Relaxed structures from a DFT study of the 180° domain wall on (10-10) in wurtzite Al0.870B0.130N

They can include metastable forms and reference structures, such as a clean host or a free molecule. Learned potentials proposed many of the starting structures, and made any amorphous part.

The alloy with the wall at one place (Al94B14N108), relaxed in r2SCAN+rVV10:
216
Lattice="9.7343 0 0 0 9.1255 0 -0.1441 1.5241 23.8182" pbc="T T T"
N 7.438 5.232 0.725
N 2.554 5.244 0.756
Al 9.339 2.115 0.941
N 2.704 2.169 0.945
Al 4.63 2.157 0.936
Al 4.467 5.253 0.907
Al 9.33 5.274 0.868
Al 4.618 8.288 0.934
B 9.295 8.335 0.945
N 7.42 2.021 1.011
N 2.744 8.311 0.966
N 7.593 8.456 1.051
N 0.093 6.939 1.643
N 0.186 0.495 1.658
N 0.19 3.711 1.728
Al 2.065 3.701 1.742
Al 6.927 3.704 1.729
Al 2.002 6.794 1.671
Al 6.976 6.785 1.716
N 5.32 0.637 1.824
Al 2.052 0.666 1.781
B 6.962 0.665 1.795
N 5.054 3.735 1.798
N 5.114 6.752 1.797
N 7.48 0.666 3.358
Al 9.39 0.635 3.453
N 7.541 3.726 3.514
Al 9.422 3.704 3.513
N 2.609 6.731 3.468
N 7.478 6.753 3.516
Al 9.355 6.802 3.475
Al 4.495 0.679 3.581
N 2.587 0.827 3.624
N 2.546 3.574 3.634
Al 4.442 3.682 3.567
Al 4.482 6.758 3.562
N 0.379 2.162 4.34
Al 6.942 2.179 4.342
B 2.023 2.18 4.373
N 5.107 2.191 4.412
Al 2.051 5.24 4.442
N 5.028 5.221 4.445
Al 6.917 5.233 4.414
N 0.192 5.263 4.362
N 0.253 8.283 4.376
Al 2.128 8.273 4.443
Al 6.872 8.293 4.37
N 4.954 8.271 4.615
N 2.564 2.19 5.956
Al 4.451 2.142 6.13
Al 9.418 2.178 6.108
Al 9.398 5.269 6.146
N 7.567 8.286 6.104
Al 9.413 8.279 6.118
N 7.52 2.16 6.151
Al 4.447 5.328 6.217
N 7.516 5.276 6.209
B 4.427 8.21 6.231
N 2.57 5.42 6.287
N 2.758 8.097 6.267
N 0.407 6.788 6.93
N 4.958 0.499 6.963
Al 2.121 0.622 6.971
Al 6.934 0.608 7.019
N 0.219 0.663 6.98
N 0.182 3.717 6.989
Al 2.079 3.729 6.979
N 5.007 3.71 7.022
Al 6.946 3.709 7.023
B 2.042 6.77 7.011
Al 6.934 6.84 7.012
N 5.041 6.94 6.967
N 2.184 6.783 8.685
Al 0.216 0.66 8.824
N 2.126 0.672 8.834
Al 0.261 3.705 8.842
Al 0.281 6.782 8.783
Al 5.134 6.834 8.848
Al 5.127 0.602 8.856
N 2.176 3.68 8.86
Al 5.123 3.711 8.878
N 7.025 3.726 8.905
N 7.075 6.937 8.911
N 7.061 9.611 8.951
Al 2.72 5.265 9.648
Al 2.719 2.142 9.744
N 4.587 2.158 9.711
N 9.432 2.188 9.731
N 4.605 5.275 9.715
Al 7.583 5.326 9.741
N 9.44 5.258 9.667
B 7.624 8.226 9.673
Al 2.696 8.294 9.697
N 9.249 8.262 9.667
Al 7.56 2.141 9.758
N 4.528 8.276 9.761
N 2.111 5.278 11.44
N 7.098 8.121 11.362
Al 0.203 8.302 11.438
Al 0.316 2.168 11.497
Al 5.063 2.17 11.522
N 6.946 2.183 11.543
Al 0.228 5.253 11.453
Al 5.171 5.3 11.514
Al 5.158 8.26 11.485
N 2.119 8.429 11.524
N 2.219 2.033 11.583
N 7.077 5.429 11.597
B 7.65 6.803 12.192
N 9.234 6.774 12.29
Al 7.558 9.721 12.307
N 9.386 9.804 12.33
Al 2.699 3.715 12.368
N 9.444 3.713 12.358
N 4.581 3.754 12.373
Al 7.563 3.753 12.43
Al 2.681 6.827 12.361
N 4.539 6.784 12.398
B 2.712 9.784 12.354
N 4.381 9.758 12.379
N 2.166 9.779 13.915
N 7.104 6.962 13.982
N 2.125 3.734 14.135
Al 0.143 6.757 14.07
N 2.022 6.776 14.092
Al 5.185 6.819 14.136
N 7.006 9.578 14.13
Al 5.072 9.726 14.15
Al 0.263 9.795 14.062
Al 0.243 3.72 14.155
Al 5.123 3.737 14.176
N 6.999 3.72 14.226
B 7.681 8.271 14.534
N 9.161 8.294 14.886
Al 2.68 2.169 14.974
N 4.571 2.17 15.012
N 9.412 2.158 14.998
Al 2.665 5.281 15.024
N 4.575 5.299 15.049
N 9.392 5.256 15.022
Al 2.647 8.278 14.996
Al 7.541 2.073 15.079
Al 7.539 5.366 15.051
N 4.526 8.243 15.112
Al -0.095 8.277 16.748
N 1.891 8.287 16.717
Al 5.128 2.145 16.807
Al 0.154 2.17 16.803
N 2.048 2.179 16.757
Al 0.155 5.287 16.822
N 2.058 5.282 16.79
N 7.012 2.01 16.884
Al 5.126 5.327 16.863
N 7.001 5.47 16.864
Al 5.24 8.267 16.877
N 7.094 8.285 17.088
N 4.543 3.725 17.627
Al 2.603 9.762 17.647
N 4.462 9.773 17.645
Al 2.649 3.729 17.652
Al 7.504 3.74 17.679
N 9.376 3.723 17.679
Al 2.641 6.817 17.677
N 9.128 6.768 17.725
B 7.505 6.873 17.734
N 9.175 9.803 17.702
B 7.569 9.68 17.75
N 4.537 6.798 17.868
N 6.813 6.764 19.274
N 7.007 9.795 19.283
Al 5.074 3.768 19.413
Al 0.145 6.79 19.445
N 2.002 6.785 19.406
B 5.136 6.779 19.364
Al 0.161 9.782 19.443
N 2.056 9.761 19.445
Al 5.115 9.755 19.366
Al 0.213 3.736 19.46
N 6.937 3.744 19.453
N 2.107 3.76 19.458
N 4.597 5.432 20.201
N 4.618 8.12 20.209
Al 2.638 2.186 20.302
N 4.515 2.181 20.267
Al 7.532 2.185 20.256
Al 2.686 5.336 20.315
Al 7.461 5.313 20.304
N 9.341 5.257 20.326
Al 2.688 8.22 20.332
Al 7.453 8.242 20.28
N 9.397 2.193 20.351
N 9.328 8.297 20.381
Al 5.089 2.183 22.032
N 6.948 2.163 22.035
Al 5.077 5.338 22.047
N 2.065 2.196 22.087
Al 0.192 5.29 22.096
Al 5.094 8.197 22.054
Al 0.186 2.184 22.155
N 2.104 5.428 22.158
N 6.953 5.436 22.169
N 2.099 8.109 22.175
N 6.971 8.114 22.175
Al 0.187 8.265 22.163
N 4.557 3.747 22.873
Al 7.422 3.741 22.926
N 9.336 3.747 22.932
Al 2.641 3.777 22.916
B 2.674 6.764 22.907
N 4.271 6.768 22.883
B 7.551 6.762 22.892
N 9.149 6.761 22.864
Al 2.639 9.757 22.935
N 4.549 9.767 22.881
Al 7.488 9.776 22.99
N 9.382 9.796 23.151

The alloy with the wall at one place (Al94B14N108), relaxed in r2SCAN+rVV10:
216
Lattice="9.7343 0 0 0 9.1255 0 -0.1441 1.5241 23.8182" pbc="T T T"
N 7.438 5.232 0.735
N 2.55 5.244 0.756
N 2.702 2.17 0.946
Al 4.629 2.156 0.932
Al 4.463 5.253 0.904
Al 9.327 5.274 0.88
Al 4.617 8.288 0.931
N 7.419 2.021 1.019
Al 9.336 2.115 0.954
N 2.742 8.312 0.967
B 9.292 8.335 0.956
N 7.59 8.455 1.059
N 0.18 0.494 1.674
N 0.182 3.712 1.744
Al 2.057 3.701 1.741
Al 6.922 3.704 1.733
Al 1.995 6.794 1.668
Al 6.97 6.784 1.719
N 0.088 6.94 1.657
N 5.315 0.636 1.821
Al 2.045 0.667 1.779
B 6.958 0.664 1.799
N 5.05 3.734 1.792
N 5.108 6.752 1.794
N 7.467 0.664 3.363
Al 9.374 0.632 3.466
Al 4.424 3.68 3.55
N 7.528 3.723 3.522
Al 9.407 3.704 3.526
N 2.591 6.728 3.465
Al 4.464 6.756 3.549
N 7.464 6.752 3.52
Al 9.338 6.803 3.485
Al 4.477 0.678 3.566
N 2.568 0.827 3.624
N 2.528 3.574 3.633
Al 6.927 2.175 4.347
N 0.356 2.158 4.357
B 2 2.18 4.383
N 5.087 2.191 4.394
Al 2.028 5.238 4.44
N 5.014 5.215 4.425
Al 6.907 5.231 4.418
N 0.17 5.267 4.38
N 0.229 8.28 4.403
Al 2.104 8.273 4.436
Al 6.86 8.292 4.375
N 4.931 8.27 4.598
N 2.519 2.192 5.955
Al 4.411 2.143 6.094
Al 9.394 2.168 6.124
N 7.535 8.285 6.114
Al 9.399 8.27 6.15
N 7.488 2.148 6.16
Al 4.417 5.308 6.176
N 7.483 5.275 6.22
Al 9.384 5.281 6.164
N 2.718 8.104 6.242
B 4.392 8.213 6.177
N 2.533 5.409 6.277
N 4.926 0.499 6.923
N 4.99 6.937 6.927
Al 2.081 0.621 6.99
Al 6.84 0.601 7.027
N 0.153 3.717 7.024
Al 2.018 3.728 7.006
N 4.988 3.697 7.021
Al 6.886 3.699 7.035
N 0.391 6.786 7.04
B 2.05 6.771 7.043
Al 6.854 6.84 7.018
N 0.199 0.66 7.057
N 2.554 6.786 8.624
Al 4.446 6.815 8.717
Al 4.498 0.632 8.765
Al 9.269 0.637 8.801
N 2.633 0.674 8.77
N 2.562 3.679 8.809
Al 4.436 3.697 8.803
N 7.428 3.705 8.839
Al 9.31 3.71 8.793
Al 9.332 6.804 8.768
N 7.393 6.939 8.835
N 7.348 9.613 8.901
Al 2 5.266 9.614
N 5.001 5.269 9.622
Al 6.865 5.31 9.65
B 6.809 8.24 9.617
Al 1.998 2.137 9.708
Al 6.861 2.142 9.738
N 0.12 2.175 9.67
N 4.992 2.171 9.714
N 0.106 5.259 9.675
N 0.171 8.283 9.68
Al 2.014 8.305 9.655
N 5.189 8.264 9.672
N 7.341 8.106 11.284
N 2.617 5.288 11.406
Al 4.487 5.25 11.431
Al 9.277 8.247 11.409
Al 4.488 8.33 11.447
Al 4.396 2.152 11.52
N 7.482 2.177 11.507
Al 9.353 2.194 11.463
Al 9.266 5.301 11.462
N 7.356 5.446 11.499
N 2.587 8.44 11.495
N 2.495 2.028 11.554
B 6.739 6.796 11.874
N 5.252 6.784 12.229
N 0.283 9.768 12.231
Al 2.026 3.718 12.306
N 4.998 3.72 12.328
N 0.103 3.761 12.314
N 0.149 6.784 12.297
Al 2.014 6.831 12.296
Al 6.906 9.7 12.284
B 1.95 9.794 12.29
Al 6.91 3.762 12.372
N 5.064 9.796 12.361
N 2.163 9.786 13.919
N 2.157 3.744 14.149
Al 0.2 6.767 14.148
N 2.114 6.779 14.133
Al 0.272 9.799 14.094
Al 0.236 3.74 14.191
Al 5.116 3.743 14.214
N 7.022 3.74 14.246
Al 5.298 6.834 14.154
N 7.118 9.593 14.174
Al 5.164 9.742 14.214
N 7.145 6.987 14.262
B 7.747 8.266 14.61
N 9.238 8.31 14.926
Al 2.696 2.169 14.956
N 4.584 2.172 15.025
N 9.435 2.174 15.002
Al 2.716 5.285 15.025
N 4.61 5.322 15.038
Al 2.696 8.295 14.981
Al 7.579 2.097 15.085
N 9.426 5.261 15.058
Al 7.576 5.374 15.108
N 4.566 8.253 15.094
N 1.944 8.292 16.721
Al 0.182 2.173 16.815
N 2.074 2.179 16.754
Al 5.159 2.154 16.822
N 2.097 5.284 16.796
Al -0.033 8.284 16.776
N 7.039 2.028 16.892
Al 0.196 5.288 16.852
Al 5.161 5.332 16.871
N 7.032 5.453 16.916
Al 5.281 8.27 16.882
N 7.127 8.297 17.134
N 4.565 3.732 17.632
Al 2.636 9.768 17.649
N 4.495 9.776 17.647
Al 2.672 3.728 17.654
Al 7.532 3.74 17.704
N 9.407 3.722 17.697
Al 2.676 6.821 17.68
N 9.163 6.773 17.742
N 9.207 9.808 17.72
B 7.536 6.88 17.759
B 7.601 9.667 17.777
N 4.57 6.804 17.872
N 6.836 6.768 19.297
N 7.032 9.803 19.306
Al 5.095 3.772 19.419
N 2.026 6.788 19.409
B 5.163 6.783 19.371
N 2.079 9.765 19.45
Al 5.141 9.757 19.372
Al 0.236 3.737 19.476
N 6.958 3.743 19.476
N 2.129 3.761 19.464
Al 0.17 6.793 19.46
Al 0.186 9.787 19.458
N 4.616 5.435 20.206
N 4.638 8.123 20.214
Al 2.658 2.188 20.307
N 4.534 2.183 20.27
Al 7.552 2.188 20.275
Al 2.705 5.338 20.317
Al 7.48 5.315 20.317
N 9.36 5.259 20.339
Al 2.707 8.223 20.334
Al 7.473 8.247 20.295
N 9.416 2.196 20.368
N 9.349 8.301 20.395
Al 5.101 2.184 22.036
N 6.959 2.164 22.05
N 2.076 2.197 22.091
Al 0.203 5.292 22.108
Al 5.089 5.34 22.05
Al 5.105 8.199 22.058
Al 0.198 2.186 22.169
N 2.114 5.431 22.16
N 6.965 5.438 22.181
N 2.109 8.11 22.178
N 6.982 8.115 22.188
Al 0.198 8.266 22.175
N 4.563 3.748 22.874
Al 7.431 3.743 22.935
N 9.346 3.749 22.947
Al 2.648 3.779 22.915
B 2.68 6.765 22.905
N 4.277 6.769 22.884
B 7.558 6.763 22.901
N 9.158 6.763 22.878
Al 2.646 9.758 22.935
N 4.555 9.768 22.883
Al 7.497 9.777 22.999
N 9.39 9.797 23.166

The alloy with the wall at one place (Al94B14N108), relaxed in r2SCAN+rVV10:
216
Lattice="9.7343 0 0 0 9.1255 0 -0.1441 1.5241 23.8182" pbc="T T T"
N 7.445 5.232 0.734
N 2.56 5.244 0.755
N 2.71 2.169 0.946
Al 4.639 2.156 0.932
Al 4.473 5.252 0.904
Al 9.334 5.274 0.884
Al 4.625 8.289 0.931
N 7.426 2.021 1.02
Al 9.343 2.114 0.958
N 2.75 8.313 0.965
B 9.3 8.335 0.96
N 7.598 8.456 1.058
N 0.186 0.493 1.678
N 0.189 3.712 1.748
Al 2.064 3.701 1.744
Al 6.929 3.704 1.738
Al 2.003 6.795 1.67
Al 6.978 6.785 1.722
N 0.094 6.94 1.66
N 5.322 0.636 1.821
Al 2.053 0.667 1.783
B 6.964 0.665 1.804
N 5.057 3.734 1.792
N 5.115 6.752 1.794
N 7.471 0.666 3.368
Al 9.379 0.634 3.472
N 7.532 3.726 3.526
Al 9.412 3.706 3.532
N 2.596 6.73 3.467
N 7.469 6.755 3.523
Al 9.343 6.805 3.491
Al 4.482 0.679 3.57
N 2.573 0.828 3.627
N 2.533 3.577 3.635
Al 4.43 3.682 3.552
Al 4.469 6.758 3.551
N 0.359 2.161 4.364
B 2.004 2.182 4.389
N 5.091 2.193 4.397
Al 6.931 2.178 4.356
Al 2.032 5.241 4.444
N 5.018 5.218 4.426
Al 6.911 5.235 4.426
N 0.174 5.269 4.387
N 0.233 8.282 4.41
Al 2.108 8.274 4.442
Al 6.865 8.293 4.385
N 4.936 8.272 4.6
N 2.521 2.196 5.958
Al 4.415 2.147 6.098
Al 9.395 2.172 6.133
N 7.537 8.286 6.126
N 7.488 2.155 6.172
Al 4.419 5.313 6.177
N 7.486 5.283 6.227
Al 9.386 5.286 6.173
N 2.72 8.107 6.247
B 4.396 8.216 6.183
Al 9.401 8.272 6.159
N 2.535 5.412 6.281
N 4.929 0.5 6.924
N 4.993 6.94 6.932
Al 2.083 0.624 6.996
Al 6.843 0.603 7.042
N 0.152 3.721 7.035
Al 2.018 3.732 7.011
N 4.989 3.704 7.02
Al 6.858 6.843 7.043
N 0.201 0.663 7.064
Al 6.888 3.712 7.051
N 0.391 6.789 7.053
B 2.05 6.773 7.052
N 2.551 6.788 8.63
Al 4.446 6.817 8.72
Al 4.503 0.629 8.766
Al 9.261 0.64 8.806
N 2.636 0.677 8.775
N 2.56 3.684 8.812
Al 4.436 3.708 8.799
Al 9.301 3.718 8.804
Al 9.325 6.809 8.784
N 7.422 3.732 8.857
N 7.395 6.941 8.865
N 7.348 9.621 8.915
Al 1.994 5.269 9.625
N 4.995 5.275 9.63
Al 1.99 2.141 9.706
N 0.114 2.176 9.679
N 4.996 2.18 9.696
Al 6.869 2.156 9.734
N 0.101 5.263 9.69
Al 6.862 5.336 9.719
B 6.818 8.227 9.681
N 0.168 8.291 9.693
Al 2.01 8.308 9.66
N 5.187 8.26 9.676
N 7.33 8.133 11.313
N 2.586 5.285 11.417
Al 4.469 5.265 11.423
Al 4.482 8.303 11.427
Al 9.278 8.266 11.421
Al 4.374 2.164 11.471
N 7.476 2.195 11.509
Al 9.367 2.186 11.474
Al 9.259 5.295 11.471
N 2.565 8.437 11.494
N 2.473 2.034 11.551
N 7.345 5.431 11.568
B 6.77 6.801 12.194
Al 6.848 9.731 12.246
Al 1.993 3.718 12.339
N 4.96 3.718 12.337
N 0.114 3.756 12.339
N 0.151 6.788 12.338
Al 2.007 6.833 12.333
N 5.177 6.778 12.289
N 0.308 9.77 12.321
B 1.97 9.789 12.31
N 5.024 9.804 12.327
Al 6.836 3.759 12.384
N 7.293 6.964 13.88
N 2.519 9.782 13.903
N 2.549 3.739 14.12
Al 9.262 3.738 14.121
N 2.656 6.793 14.087
Al 4.533 6.762 14.085
Al 9.197 6.821 14.055
N 7.389 9.581 14.061
Al 9.298 9.741 14.066
Al 4.425 9.8 14.08
Al 4.434 3.729 14.159
N 7.401 3.727 14.166
B 6.729 8.277 14.431
N 0.036 2.166 14.946
Al 1.958 2.168 14.918
Al 1.95 8.289 14.937
N 5.288 8.288 14.902
Al 6.923 2.083 15.008
N 5.006 2.172 14.974
N 0.037 5.303 14.963
Al 1.98 5.289 14.971
N 5.016 5.264 15.021
Al 6.906 5.366 14.983
N 0.09 8.261 14.957
Al 0.116 2.166 16.827
N 2.051 2.173 16.791
Al 5.143 2.155 16.837
Al 0.119 5.296 16.848
N 2.06 5.287 16.819
Al -0.006 8.27 16.816
N 2.007 8.277 16.795
N 7.057 2.022 16.89
Al 5.16 5.318 16.898
N 7.066 5.475 16.878
Al 5.38 8.271 16.853
N 7.204 8.284 17.131
Al 2.656 3.73 17.637
N 4.55 3.726 17.635
N 4.523 9.747 17.609
Al 2.665 9.766 17.645
Al 7.53 3.739 17.671
N 9.387 3.725 17.689
Al 2.707 6.806 17.679
N 9.22 9.801 17.737
N 4.601 6.815 17.839
N 9.174 6.766 17.77
B 7.574 6.879 17.762
B 7.637 9.655 17.786
N 6.851 6.764 19.292
N 7.044 9.792 19.298
Al 5.1 3.767 19.419
N 2.053 6.78 19.414
B 5.188 6.787 19.366
Al 5.154 9.746 19.356
Al 0.244 3.736 19.469
N 6.963 3.743 19.453
N 2.136 3.759 19.46
Al 0.2 6.784 19.474
Al 0.217 9.786 19.467
N 2.108 9.762 19.453
N 4.63 5.434 20.195
N 4.657 8.117 20.205
Al 2.669 2.189 20.304
N 4.547 2.173 20.259
Al 7.561 2.187 20.262
Al 2.717 5.33 20.319
Al 7.491 5.308 20.312
N 9.371 5.252 20.342
Al 2.725 8.218 20.334
Al 7.493 8.242 20.296
N 9.426 2.195 20.363
N 9.369 8.298 20.396
Al 5.111 2.18 22.03
N 6.97 2.164 22.04
Al 5.099 5.338 22.047
N 2.086 2.196 22.089
Al 0.213 5.287 22.113
Al 5.119 8.197 22.056
Al 0.207 2.186 22.168
N 2.125 5.428 22.161
N 6.975 5.435 22.177
N 2.123 8.108 22.178
N 6.996 8.113 22.185
Al 0.212 8.264 22.18
N 4.572 3.745 22.868
Al 7.439 3.74 22.935
Al 2.657 3.776 22.917
B 2.691 6.763 22.906
N 4.289 6.767 22.881
B 7.569 6.761 22.901
N 9.169 6.76 22.88
Al 2.656 9.757 22.934
N 4.566 9.766 22.88
N 9.354 3.746 22.95
Al 7.507 9.777 22.998
N 9.4 9.796 23.166
